Relaxed structures from a DFT study of these cases:
- butanethiol adsorbed on bare Cu(110)
- the reaction BuSH → SBu* + H* (by S-H scission; BuSH = butanethiol) on bare Cu(110)
- the reaction BuSH → SH* + C4H9* (BuSH = butanethiol) on bare Cu(110)

They can include metastable forms and reference structures, such as a clean host or a free molecule. Learned potentials proposed many of the starting structures, and made any amorphous part.

A slab (Cu72), relaxed in r2SCAN+rVV10 with the first 24 atoms held:
72
Lattice="10.07 0 0 0 10.6809 0 0 0 27.5" pbc="T T F"
Cu 1.259 1.78 6
Cu 3.776 1.78 6
Cu 6.294 1.78 6
Cu 8.811 1.78 6
Cu 1.259 5.34 6
Cu 3.776 5.34 6
Cu 6.294 5.34 6
Cu 8.811 5.34 6
Cu 1.259 8.901 6
Cu 3.776 8.901 6
Cu 6.294 8.901 6
Cu 8.811 8.901 6
Cu 0 0 7.259
Cu 2.518 0 7.259
Cu 5.035 0 7.259
Cu 7.552 0 7.259
Cu 0 3.56 7.259
Cu 2.518 3.56 7.259
Cu 5.035 3.56 7.259
Cu 7.552 3.56 7.259
Cu 0 7.121 7.259
Cu 2.518 7.121 7.259
Cu 5.035 7.121 7.259
Cu 7.552 7.121 7.259
Cu 1.259 1.781 8.522
Cu 3.776 1.78 8.522
Cu 6.293 1.78 8.522
Cu 8.812 1.781 8.522
Cu 1.26 5.341 8.522
Cu 3.775 5.34 8.523
Cu 6.293 5.341 8.522
Cu 8.811 5.34 8.521
Cu 1.259 8.901 8.522
Cu 3.775 8.902 8.522
Cu 6.293 8.901 8.522
Cu 8.81 8.9 8.521
Cu 0 -0.001 9.766
Cu 2.517 0 9.766
Cu 5.033 0 9.766
Cu 7.552 0 9.766
Cu 2.517 3.56 9.766
Cu 5.035 3.559 9.766
Cu 7.553 3.56 9.765
Cu 10.069 3.561 9.765
Cu 0 7.12 9.766
Cu 2.517 7.12 9.767
Cu 5.034 7.121 9.766
Cu 7.551 7.12 9.766
Cu 1.258 1.78 11.081
Cu 3.777 1.78 11.082
Cu 6.294 1.779 11.084
Cu 8.811 1.78 11.082
Cu 1.258 5.34 11.082
Cu 3.776 5.34 11.083
Cu 6.295 5.341 11.082
Cu 8.812 5.341 11.081
Cu 1.26 8.9 11.083
Cu 3.776 8.901 11.082
Cu 6.293 8.901 11.08
Cu 8.812 8.899 11.081
Cu 0 0 12.218
Cu 2.518 0.001 12.219
Cu 0 3.561 12.216
Cu 2.516 3.559 12.217
Cu 5.036 3.561 12.219
Cu 7.553 3.56 12.215
Cu 0.002 7.12 12.218
Cu 2.519 7.119 12.219
Cu 5.036 7.121 12.215
Cu 7.553 7.121 12.218
Cu 5.035 10.679 12.217
Cu 7.553 10.679 12.216

A slab (C4Cu72H10S), relaxed in r2SCAN+rVV10 with the first 24 atoms held:
87
Lattice="10.07 0 0 0 10.6809 0 0 0 27.5" pbc="T T F"
Cu 1.259 1.78 6
Cu 3.776 1.78 6
Cu 6.294 1.78 6
Cu 8.811 1.78 6
Cu 1.259 5.34 6
Cu 3.776 5.34 6
Cu 6.294 5.34 6
Cu 8.811 5.34 6
Cu 1.259 8.901 6
Cu 3.776 8.901 6
Cu 6.294 8.901 6
Cu 8.811 8.901 6
Cu 0 0 7.259
Cu 2.518 0 7.259
Cu 5.035 0 7.259
Cu 7.552 0 7.259
Cu 0 3.56 7.259
Cu 2.518 3.56 7.259
Cu 5.035 3.56 7.259
Cu 7.552 3.56 7.259
Cu 0 7.121 7.259
Cu 2.518 7.121 7.259
Cu 5.035 7.121 7.259
Cu 7.552 7.121 7.259
Cu 1.259 1.779 8.522
Cu 3.776 1.779 8.524
Cu 6.296 1.777 8.515
Cu 8.81 1.776 8.514
Cu 1.26 5.342 8.52
Cu 3.775 5.341 8.519
Cu 6.293 5.341 8.52
Cu 8.812 5.342 8.519
Cu 1.258 8.9 8.521
Cu 3.777 8.901 8.523
Cu 6.296 8.904 8.519
Cu 8.809 8.905 8.518
Cu 5.038 -0.001 9.76
Cu 7.552 0.001 9.815
Cu 0.002 3.562 9.758
Cu 2.517 3.561 9.761
Cu 5.033 3.562 9.758
Cu 7.553 3.561 9.757
Cu 0 7.12 9.765
Cu 2.518 7.12 9.762
Cu 5.034 7.119 9.76
Cu 7.553 7.12 9.758
Cu 2.517 10.68 9.763
Cu 10.069 10.679 9.764
Cu 1.263 1.788 11.076
Cu 3.773 1.791 11.078
Cu 6.289 1.787 11.062
Cu 8.813 1.784 11.063
Cu 1.26 5.337 11.077
Cu 3.778 5.336 11.077
Cu 6.291 5.335 11.074
Cu 8.813 5.334 11.072
Cu 1.262 8.892 11.077
Cu 3.775 8.893 11.083
Cu 6.294 8.899 11.072
Cu 8.81 8.902 11.075
Cu 0.019 0.007 12.195
Cu 2.521 0.004 12.212
Cu 5.01 0.005 12.189
Cu 0 3.56 12.212
Cu 2.517 3.565 12.221
Cu 5.036 3.559 12.216
Cu 7.552 3.562 12.206
Cu 2.524 7.107 12.212
Cu 5.041 7.116 12.213
Cu 7.551 7.105 12.2
Cu 10.068 7.107 12.216
Cu 7.546 0.023 12.3
H 7.975 8.354 14.34
H 10.055 9.852 14.266
H 0.196 7.421 14.448
H 2.283 8.811 14.619
S 7.372 10.668 14.57
H 6.102 10.228 14.71
C 8.203 9.122 15.091
C 9.698 9.353 15.189
C 0.394 8.047 15.341
H 2.427 7.313 15.542
C 1.891 8.262 15.481
H 9.926 10.036 16.013
H 7.78 8.825 16.052
H 0.003 7.478 16.191
H 2.123 8.841 16.378

A slab (C4Cu72H10S), relaxed in r2SCAN+rVV10 with the first 24 atoms held:
87
Lattice="10.07 0 0 0 10.6809 0 0 0 27.5" pbc="T T F"
Cu 1.259 1.78 6
Cu 3.776 1.78 6
Cu 6.294 1.78 6
Cu 8.811 1.78 6
Cu 1.259 5.34 6
Cu 3.776 5.34 6
Cu 6.294 5.34 6
Cu 8.811 5.34 6
Cu 1.259 8.901 6
Cu 3.776 8.901 6
Cu 6.294 8.901 6
Cu 8.811 8.901 6
Cu 0 0 7.259
Cu 2.518 0 7.259
Cu 5.035 0 7.259
Cu 7.552 0 7.259
Cu 0 3.56 7.259
Cu 2.518 3.56 7.259
Cu 5.035 3.56 7.259
Cu 7.552 3.56 7.259
Cu 0 7.121 7.259
Cu 2.518 7.121 7.259
Cu 5.035 7.121 7.259
Cu 7.552 7.121 7.259
Cu 1.259 1.778 8.524
Cu 3.777 1.78 8.523
Cu 6.295 1.777 8.516
Cu 8.81 1.778 8.515
Cu 1.261 5.341 8.519
Cu 3.775 5.341 8.52
Cu 6.293 5.34 8.519
Cu 8.813 5.34 8.52
Cu 1.258 8.902 8.523
Cu 3.777 8.9 8.521
Cu 6.296 8.904 8.517
Cu 8.809 8.904 8.518
Cu 2.519 -0.001 9.764
Cu 5.037 0 9.766
Cu 7.553 0.001 9.813
Cu 10.067 0 9.769
Cu 0.003 3.563 9.76
Cu 2.518 3.561 9.764
Cu 5.034 3.562 9.761
Cu 7.553 3.562 9.758
Cu 0.003 7.118 9.761
Cu 2.517 7.12 9.764
Cu 5.035 7.118 9.763
Cu 7.553 7.118 9.757
Cu 1.262 1.789 11.082
Cu 3.774 1.79 11.079
Cu 6.295 1.786 11.07
Cu 8.816 1.788 11.066
Cu 1.259 5.338 11.081
Cu 3.776 5.337 11.081
Cu 6.293 5.335 11.076
Cu 8.815 5.337 11.076
Cu 1.26 8.895 11.084
Cu 3.775 8.892 11.075
Cu 6.295 8.898 11.071
Cu 8.814 8.896 11.069
Cu 0.025 0.005 12.205
Cu 2.519 0.004 12.212
Cu 5.019 0.007 12.195
Cu 0 3.562 12.218
Cu 2.519 3.564 12.224
Cu 5.038 3.56 12.218
Cu 7.555 3.563 12.21
Cu 2.514 7.111 12.216
Cu 5.039 7.11 12.215
Cu 7.555 7.109 12.201
Cu 10.066 7.118 12.217
Cu 7.552 0.011 12.29
H 5.118 9.855 14.193
H 7.146 8.323 14.494
S 7.926 10.531 14.517
H 4.798 7.472 14.559
H 2.759 8.956 14.581
H 7.21 0.867 15.04
C 6.904 9.156 15.166
C 5.414 9.429 15.171
C 4.6 8.163 15.398
C 3.108 8.44 15.483
H 2.535 7.515 15.574
H 5.169 10.188 15.922
H 7.275 8.912 16.163
H 4.948 7.645 16.299
H 2.87 9.074 16.341

A slab (C4Cu72H10S), relaxed in r2SCAN+rVV10 with the first 24 atoms held:
87
Lattice="10.07 0 0 0 10.6809 0 0 0 27.5" pbc="T T F"
Cu 1.259 1.78 6
Cu 3.776 1.78 6
Cu 6.294 1.78 6
Cu 8.811 1.78 6
Cu 1.259 5.34 6
Cu 3.776 5.34 6
Cu 6.294 5.34 6
Cu 8.811 5.34 6
Cu 1.259 8.901 6
Cu 3.776 8.901 6
Cu 6.294 8.901 6
Cu 8.811 8.901 6
Cu 0 0 7.259
Cu 2.518 0 7.259
Cu 5.035 0 7.259
Cu 7.552 0 7.259
Cu 0 3.56 7.259
Cu 2.518 3.56 7.259
Cu 5.035 3.56 7.259
Cu 7.552 3.56 7.259
Cu 0 7.121 7.259
Cu 2.518 7.121 7.259
Cu 5.035 7.121 7.259
Cu 7.552 7.121 7.259
Cu 1.257 1.778 8.517
Cu 3.776 1.78 8.523
Cu 6.294 1.781 8.521
Cu 8.813 1.778 8.515
Cu 1.261 5.34 8.52
Cu 3.778 5.34 8.521
Cu 6.292 5.34 8.521
Cu 8.81 5.341 8.518
Cu 1.257 8.903 8.515
Cu 3.776 8.902 8.524
Cu 6.294 8.901 8.523
Cu 8.813 8.903 8.515
Cu 2.513 0 9.769
Cu 5.036 0.001 9.764
Cu 7.554 0 9.764
Cu 0 3.564 9.757
Cu 2.52 3.564 9.762
Cu 5.034 3.562 9.765
Cu 7.552 3.563 9.764
Cu 0 7.117 9.758
Cu 2.521 7.117 9.761
Cu 5.034 7.119 9.765
Cu 7.551 7.118 9.76
Cu 0 10.68 9.81
Cu 1.262 1.785 11.067
Cu 3.777 1.785 11.083
Cu 6.292 1.788 11.075
Cu 8.813 1.782 11.069
Cu 1.263 5.345 11.079
Cu 3.775 5.344 11.086
Cu 6.292 5.344 11.084
Cu 8.81 5.346 11.077
Cu 1.264 8.892 11.062
Cu 3.779 8.892 11.082
Cu 6.291 8.891 11.078
Cu 8.812 8.895 11.067
Cu 0.002 3.571 12.202
Cu 2.513 3.561 12.218
Cu 5.031 3.569 12.217
Cu 7.557 3.569 12.215
Cu 0.001 7.12 12.21
Cu 2.516 7.124 12.221
Cu 5.036 7.118 12.226
Cu 7.555 7.123 12.217
Cu 2.543 10.676 12.205
Cu 5.037 10.675 12.212
Cu 7.536 10.674 12.193
Cu 0.003 10.667 12.285
H 7.689 0.774 14.211
S 0.421 0.107 14.506
H 9.722 2.316 14.498
H 7.383 3.166 14.542
H 5.335 1.698 14.584
H 9.777 9.768 15.024
C 7.988 1.215 15.182
C 9.479 1.482 15.17
C 7.18 2.487 15.391
C 5.687 2.219 15.481
H 5.12 3.148 15.564
H 7.743 0.468 15.945
H 9.858 1.721 16.164
H 5.447 1.595 16.345
H 7.532 3.016 16.284

A slab (C4Cu72H10S), relaxed in r2SCAN+rVV10 with the first 24 atoms held:
87
Lattice="10.07 0 0 0 10.6809 0 0 0 27.5" pbc="T T F"
Cu 1.259 1.78 6
Cu 3.776 1.78 6
Cu 6.294 1.78 6
Cu 8.811 1.78 6
Cu 1.259 5.34 6
Cu 3.776 5.34 6
Cu 6.294 5.34 6
Cu 8.811 5.34 6
Cu 1.259 8.901 6
Cu 3.776 8.901 6
Cu 6.294 8.901 6
Cu 8.811 8.901 6
Cu 0 0 7.259
Cu 2.518 0 7.259
Cu 5.035 0 7.259
Cu 7.552 0 7.259
Cu 0 3.56 7.259
Cu 2.518 3.56 7.259
Cu 5.035 3.56 7.259
Cu 7.552 3.56 7.259
Cu 0 7.121 7.259
Cu 2.518 7.121 7.259
Cu 5.035 7.121 7.259
Cu 7.552 7.121 7.259
Cu 1.258 1.779 8.524
Cu 3.776 1.781 8.52
Cu 6.296 1.778 8.515
Cu 8.81 1.778 8.517
Cu 1.26 5.341 8.519
Cu 3.775 5.341 8.52
Cu 6.293 5.34 8.519
Cu 8.813 5.34 8.52
Cu 1.258 8.901 8.523
Cu 3.777 8.9 8.52
Cu 6.296 8.904 8.517
Cu 8.809 8.903 8.517
Cu 5.037 0 9.762
Cu 7.553 0.001 9.814
Cu 10.066 -0.001 9.767
Cu 0.002 3.563 9.761
Cu 2.516 3.563 9.763
Cu 5.034 3.563 9.76
Cu 7.553 3.564 9.759
Cu 0.002 7.116 9.762
Cu 2.517 7.118 9.764
Cu 5.034 7.117 9.761
Cu 7.552 7.117 9.758
Cu 2.518 10.68 9.766
Cu 1.26 1.79 11.081
Cu 3.771 1.791 11.072
Cu 6.296 1.787 11.066
Cu 8.814 1.786 11.07
Cu 1.258 5.338 11.084
Cu 3.775 5.338 11.083
Cu 6.291 5.337 11.078
Cu 8.814 5.338 11.079
Cu 1.26 8.892 11.081
Cu 3.773 8.892 11.074
Cu 6.294 8.897 11.071
Cu 8.813 8.894 11.067
Cu 0.021 0.004 12.201
Cu 2.515 0.004 12.213
Cu 5.019 0.01 12.182
Cu 2.518 3.562 12.224
Cu 5.036 3.558 12.216
Cu 7.553 3.563 12.21
Cu 10.068 3.559 12.22
Cu 2.517 7.113 12.22
Cu 5.036 7.116 12.215
Cu 7.551 7.111 12.206
Cu 10.067 7.118 12.218
Cu 7.553 0.009 12.294
H 4.99 10.383 14.188
H 6.658 8.479 14.535
H 2.52 10.003 14.514
S 7.876 10.483 14.528
H 4.181 8.12 14.665
H 7.375 0.95 15.027
C 6.592 9.354 15.192
C 5.193 9.933 15.183
C 4.121 8.887 15.452
C 2.727 9.492 15.466
H 1.957 8.729 15.59
H 5.118 0.081 15.896
H 6.901 9.059 16.196
H 2.617 10.231 16.263
H 4.325 8.375 16.399

A slab (C4Cu72H10S), relaxed in r2SCAN+rVV10 with the first 24 atoms held:
87
Lattice="10.07 0 0 0 10.6809 0 0 0 27.5" pbc="T T F"
Cu 1.259 1.78 6
Cu 3.776 1.78 6
Cu 6.294 1.78 6
Cu 8.811 1.78 6
Cu 1.259 5.34 6
Cu 3.776 5.34 6
Cu 6.294 5.34 6
Cu 8.811 5.34 6
Cu 1.259 8.901 6
Cu 3.776 8.901 6
Cu 6.294 8.901 6
Cu 8.811 8.901 6
Cu 0 0 7.259
Cu 2.518 0 7.259
Cu 5.035 0 7.259
Cu 7.552 0 7.259
Cu 0 3.56 7.259
Cu 2.518 3.56 7.259
Cu 5.035 3.56 7.259
Cu 7.552 3.56 7.259
Cu 0 7.121 7.259
Cu 2.518 7.121 7.259
Cu 5.035 7.121 7.259
Cu 7.552 7.121 7.259
Cu 1.259 1.78 8.522
Cu 3.777 1.779 8.524
Cu 6.296 1.778 8.516
Cu 8.81 1.777 8.516
Cu 1.26 5.34 8.52
Cu 3.775 5.34 8.52
Cu 6.292 5.34 8.52
Cu 8.812 5.34 8.519
Cu 1.258 8.9 8.52
Cu 3.777 8.901 8.523
Cu 6.296 8.904 8.518
Cu 8.81 8.904 8.516
Cu 2.517 -0.001 9.764
Cu 5.039 0 9.768
Cu 7.553 0.001 9.812
Cu 10.069 0 9.764
Cu 0.002 3.562 9.76
Cu 2.518 3.561 9.764
Cu 5.033 3.563 9.761
Cu 7.553 3.563 9.759
Cu 0.001 7.118 9.763
Cu 2.519 7.119 9.764
Cu 5.034 7.117 9.762
Cu 7.553 7.118 9.758
Cu 1.262 1.79 11.078
Cu 3.775 1.79 11.082
Cu 6.29 1.788 11.066
Cu 8.812 1.786 11.069
Cu 1.261 5.336 11.081
Cu 3.778 5.337 11.083
Cu 6.291 5.336 11.078
Cu 8.813 5.335 11.077
Cu 1.262 8.892 11.075
Cu 3.776 8.895 11.083
Cu 6.293 8.896 11.069
Cu 8.811 8.898 11.07
Cu 0.018 0.007 12.193
Cu 2.518 0.005 12.211
Cu 5.011 0.005 12.204
Cu 2.518 3.563 12.225
Cu 5.037 3.559 12.22
Cu 7.552 3.562 12.211
Cu 10.069 3.559 12.217
Cu 2.523 7.111 12.215
Cu 5.041 7.119 12.218
Cu 7.553 7.11 12.203
Cu 10.068 7.111 12.216
Cu 7.553 0.014 12.288
H 10.012 9.935 14.205
H 8.014 8.361 14.475
S 7.191 10.552 14.518
H 0.3 7.552 14.561
H 2.31 9.067 14.581
H 7.905 0.899 15.021
C 8.233 9.191 15.159
C 9.717 9.495 15.178
C 0.485 8.244 15.402
C 1.971 8.552 15.486
H 2.562 7.638 15.582
H 9.941 10.253 15.936
H 7.86 8.927 16.15
H 0.148 7.719 16.302
H 2.196 9.195 16.34

A slab (C4Cu72H10S), relaxed in r2SCAN+rVV10 with the first 24 atoms held:
87
Lattice="10.07 0 0 0 10.6809 0 0 0 27.5" pbc="T T F"
Cu 1.259 1.78 6
Cu 3.776 1.78 6
Cu 6.294 1.78 6
Cu 8.811 1.78 6
Cu 1.259 5.34 6
Cu 3.776 5.34 6
Cu 6.294 5.34 6
Cu 8.811 5.34 6
Cu 1.259 8.901 6
Cu 3.776 8.901 6
Cu 6.294 8.901 6
Cu 8.811 8.901 6
Cu 0 0 7.259
Cu 2.518 0 7.259
Cu 5.035 0 7.259
Cu 7.552 0 7.259
Cu 0 3.56 7.259
Cu 2.518 3.56 7.259
Cu 5.035 3.56 7.259
Cu 7.552 3.56 7.259
Cu 0 7.121 7.259
Cu 2.518 7.121 7.259
Cu 5.035 7.121 7.259
Cu 7.552 7.121 7.259
Cu 1.258 1.78 8.525
Cu 3.776 1.777 8.515
Cu 6.294 1.776 8.513
Cu 8.811 1.775 8.52
Cu 1.257 5.342 8.521
Cu 3.774 5.341 8.518
Cu 6.295 5.34 8.518
Cu 8.813 5.342 8.52
Cu 1.258 8.899 8.526
Cu 3.776 8.903 8.517
Cu 6.294 8.906 8.515
Cu 8.811 8.905 8.523
Cu 5.034 0.001 9.795
Cu 7.551 0 9.8
Cu 2.515 3.563 9.759
Cu 5.033 3.563 9.754
Cu 7.558 3.563 9.757
Cu 10.069 3.561 9.763
Cu 2.517 7.118 9.766
Cu 5.033 7.118 9.755
Cu 7.556 7.118 9.758
Cu 10.069 7.121 9.767
Cu 0.001 10.679 9.768
Cu 2.517 10.679 9.764
Cu 1.256 1.791 11.075
Cu 3.774 1.787 11.068
Cu 6.299 1.793 11.05
Cu 8.814 1.782 11.081
Cu 1.256 5.337 11.085
Cu 3.772 5.332 11.075
Cu 6.297 5.33 11.073
Cu 8.813 5.337 11.082
Cu 1.258 8.893 11.083
Cu 3.776 8.899 11.079
Cu 6.295 8.894 11.056
Cu 8.81 8.902 11.091
Cu 0.018 0.004 12.214
Cu 2.503 0.009 12.201
Cu -0.001 3.56 12.224
Cu 2.519 3.557 12.218
Cu 5.036 3.557 12.209
Cu 7.552 3.556 12.215
Cu 2.515 7.111 12.217
Cu 5.038 7.101 12.193
Cu 7.549 7.113 12.206
Cu 10.065 7.117 12.223
Cu 5.002 0.025 12.262
Cu 7.593 0.015 12.282
S 6.224 10.546 14.147
H 3.853 8.992 14.328
H 6.296 8.25 14.463
H 2.098 7.274 14.768
H 4.521 6.674 14.93
H 5.915 0.806 15.068
C 5.847 9.026 15.095
C 4.361 8.783 15.279
C 2.568 7.07 15.74
C 4.065 7.339 15.676
H 2.355 6.03 15.991
H 6.405 9.072 16.031
H 3.948 9.48 16.016
H 2.078 7.71 16.478
H 4.538 7.101 16.635

A slab (C4Cu72H10S), relaxed in r2SCAN+rVV10 with the first 24 atoms held:
87
Lattice="10.07 0 0 0 10.6809 0 0 0 27.5" pbc="T T F"
Cu 1.259 1.78 6
Cu 3.776 1.78 6
Cu 6.294 1.78 6
Cu 8.811 1.78 6
Cu 1.259 5.34 6
Cu 3.776 5.34 6
Cu 6.294 5.34 6
Cu 8.811 5.34 6
Cu 1.259 8.901 6
Cu 3.776 8.901 6
Cu 6.294 8.901 6
Cu 8.811 8.901 6
Cu 0 0 7.259
Cu 2.518 0 7.259
Cu 5.035 0 7.259
Cu 7.552 0 7.259
Cu 0 3.56 7.259
Cu 2.518 3.56 7.259
Cu 5.035 3.56 7.259
Cu 7.552 3.56 7.259
Cu 0 7.121 7.259
Cu 2.518 7.121 7.259
Cu 5.035 7.121 7.259
Cu 7.552 7.121 7.259
Cu 1.258 1.771 8.509
Cu 3.773 1.764 8.515
Cu 6.294 1.78 8.513
Cu 8.814 1.775 8.523
Cu 1.26 5.343 8.512
Cu 3.778 5.342 8.515
Cu 6.293 5.344 8.523
Cu 8.81 5.343 8.514
Cu 1.26 8.901 8.548
Cu 3.775 8.91 8.513
Cu 6.295 8.906 8.513
Cu 8.813 8.902 8.518
Cu 5.043 0.001 9.798
Cu 7.552 0.005 9.761
Cu 2.519 3.556 9.754
Cu 5.038 3.564 9.755
Cu 7.552 3.567 9.756
Cu 10.064 3.56 9.752
Cu 2.516 7.123 9.761
Cu 5.036 7.125 9.761
Cu 7.557 7.124 9.761
Cu 10.069 7.124 9.763
Cu 0.005 10.669 9.778
Cu 2.509 10.669 9.818
Cu 3.786 1.792 11.034
Cu 1.253 5.328 11.041
Cu 3.784 8.9 11.044
Cu 1.255 1.786 11.05
Cu 6.29 1.782 11.071
Cu 8.802 1.799 11.066
Cu 6.299 5.346 11.069
Cu 3.77 5.352 11.072
Cu 8.815 5.354 11.081
Cu 6.295 8.905 11.066
Cu 8.805 8.904 11.067
Cu 1.265 8.924 11.163
Cu 7.557 0.01 12.2
Cu 10.049 0.052 12.214
Cu 2.511 3.574 12.192
Cu 5.043 3.584 12.197
Cu 7.548 3.57 12.212
Cu 10.059 3.571 12.2
Cu 0 7.106 12.245
Cu 2.521 7.095 12.237
Cu 5.035 7.115 12.2
Cu 7.555 7.121 12.207
Cu 2.51 0.078 12.332
Cu 5.063 10.672 12.307
H 1.27 8.059 12.818
H 2.191 2.517 14.036
S 3.804 0.011 14.147
H 4.69 2.259 14.2
H 1.158 4.751 14.642
C 4.001 1.7 14.85
H 3.627 4.399 14.902
C 2.704 2.463 15.02
C 2.917 3.874 15.555
C 1.617 4.662 15.634
H 2.014 1.903 15.661
H 4.5 1.56 15.813
H 1.782 5.675 16.006
H 0.895 4.171 16.29
H 3.388 3.823 16.543

A slab (C4Cu72H10S), relaxed in r2SCAN+rVV10 with the first 24 atoms held:
87
Lattice="10.07 0 0 0 10.6809 0 0 0 27.5" pbc="T T F"
Cu 1.259 1.78 6
Cu 3.776 1.78 6
Cu 6.294 1.78 6
Cu 8.811 1.78 6
Cu 1.259 5.34 6
Cu 3.776 5.34 6
Cu 6.294 5.34 6
Cu 8.811 5.34 6
Cu 1.259 8.901 6
Cu 3.776 8.901 6
Cu 6.294 8.901 6
Cu 8.811 8.901 6
Cu 0 0 7.259
Cu 2.518 0 7.259
Cu 5.035 0 7.259
Cu 7.552 0 7.259
Cu 0 3.56 7.259
Cu 2.518 3.56 7.259
Cu 5.035 3.56 7.259
Cu 7.552 3.56 7.259
Cu 0 7.121 7.259
Cu 2.518 7.121 7.259
Cu 5.035 7.121 7.259
Cu 7.552 7.121 7.259
Cu 1.259 1.78 8.52
Cu 3.779 1.784 8.516
Cu 6.291 1.783 8.519
Cu 8.811 1.78 8.523
Cu 1.259 5.34 8.522
Cu 3.778 5.337 8.515
Cu 6.292 5.338 8.514
Cu 8.811 5.339 8.524
Cu 1.258 8.901 8.52
Cu 3.775 8.901 8.518
Cu 6.295 8.901 8.521
Cu 8.812 8.901 8.52
Cu 2.517 -0.001 9.763
Cu 0 3.559 9.764
Cu 2.519 3.56 9.764
Cu 5.036 3.562 9.816
Cu 7.549 3.56 9.761
Cu -0.001 7.121 9.763
Cu 2.515 7.121 9.759
Cu 5.035 7.121 9.759
Cu 7.555 7.123 9.76
Cu -0.001 10.68 9.764
Cu 5.035 10.68 9.759
Cu 7.554 10.679 9.762
Cu 1.255 1.772 11.076
Cu 3.778 1.782 11.073
Cu 6.294 1.779 11.073
Cu 8.812 1.773 11.084
Cu 1.255 5.348 11.079
Cu 3.774 5.344 11.066
Cu 6.299 5.347 11.064
Cu 8.815 5.351 11.08
Cu 1.256 8.897 11.079
Cu 3.775 8.893 11.073
Cu 6.298 8.895 11.077
Cu 8.81 8.897 11.081
Cu 2.497 3.566 12.196
Cu 7.576 3.566 12.191
Cu 10.066 3.564 12.215
Cu 0 7.125 12.224
Cu 2.518 7.119 12.215
Cu 5.036 7.122 12.209
Cu 7.552 7.119 12.219
Cu 2.522 10.669 12.21
Cu 5.037 10.666 12.201
Cu 7.547 10.678 12.216
Cu 10.064 10.67 12.216
Cu 5.04 3.582 12.303
H 4.652 1.217 14.344
H 2.542 2.668 14.268
H 2.392 0.23 14.463
H 0.273 1.584 14.598
S 5.206 3.544 14.573
H 6.485 3.134 14.717
C 4.407 1.981 15.096
C 2.907 2.18 15.192
C 2.169 0.859 15.347
H 0.149 0.081 15.517
C 0.665 1.043 15.466
H 2.664 2.861 16.013
H 4.837 1.692 16.056
H 2.562 0.304 16.206
H 0.407 1.616 16.36
